Relaxed surfaces of Mg2GaAl3C4 (P-3m1)

Miller indices refer to the conventional cell with roughly a = 6.8 Å, c = 5.8 Å. A slab's termination, or an adsorbate's site, needn't be the most stable one. Unless it was free, the lattice is the bulk crystal's, which may come from another functional.

A (0001) slab (12 Al, 16 C, 4 Ga and 8 Mg atoms), relaxed in r2SCAN:
40
Lattice="6.7526 0 0 -3.3763 5.848 0 0 0 24.2484" pbc="T T F"
Al 1.69 0.976 7.2
Al 5.063 0.976 7.2
Ga 0 3.899 7.2
Al 3.376 3.897 7.2
C 0 1.928 7.618
C 3.376 1.949 7.621
C -1.707 4.884 7.618
C 1.707 4.884 7.618
Mg 0 0 9.238
Mg -1.663 2.939 9.194
Mg 1.663 2.939 9.194
Mg 0 5.819 9.194
C 0 3.899 10.704
C 1.659 0.958 10.794
C 5.094 0.958 10.794
C 3.376 3.932 10.794
Ga 3.376 1.949 11.161
Al 0 1.974 11.265
Al -1.667 4.861 11.265
Al 1.667 4.861 11.265
Al 1.709 0.987 12.984
Al 5.043 0.987 12.984
Al 3.376 3.874 12.984
Ga 0 3.899 13.088
C 0 1.915 13.455
C 3.376 1.949 13.545
C -1.717 4.89 13.455
C 1.717 4.89 13.455
Mg 0 0 15.01
Mg 3.376 0.029 15.055
Mg 1.713 2.909 15.055
Mg 5.039 2.909 15.055
C 1.669 0.964 16.631
C 5.083 0.964 16.631
C 0 3.899 16.628
C 3.376 3.92 16.631
Ga 3.376 1.949 17.049
Al 0 1.951 17.049
Al -1.687 4.872 17.049
Al 1.687 4.872 17.049
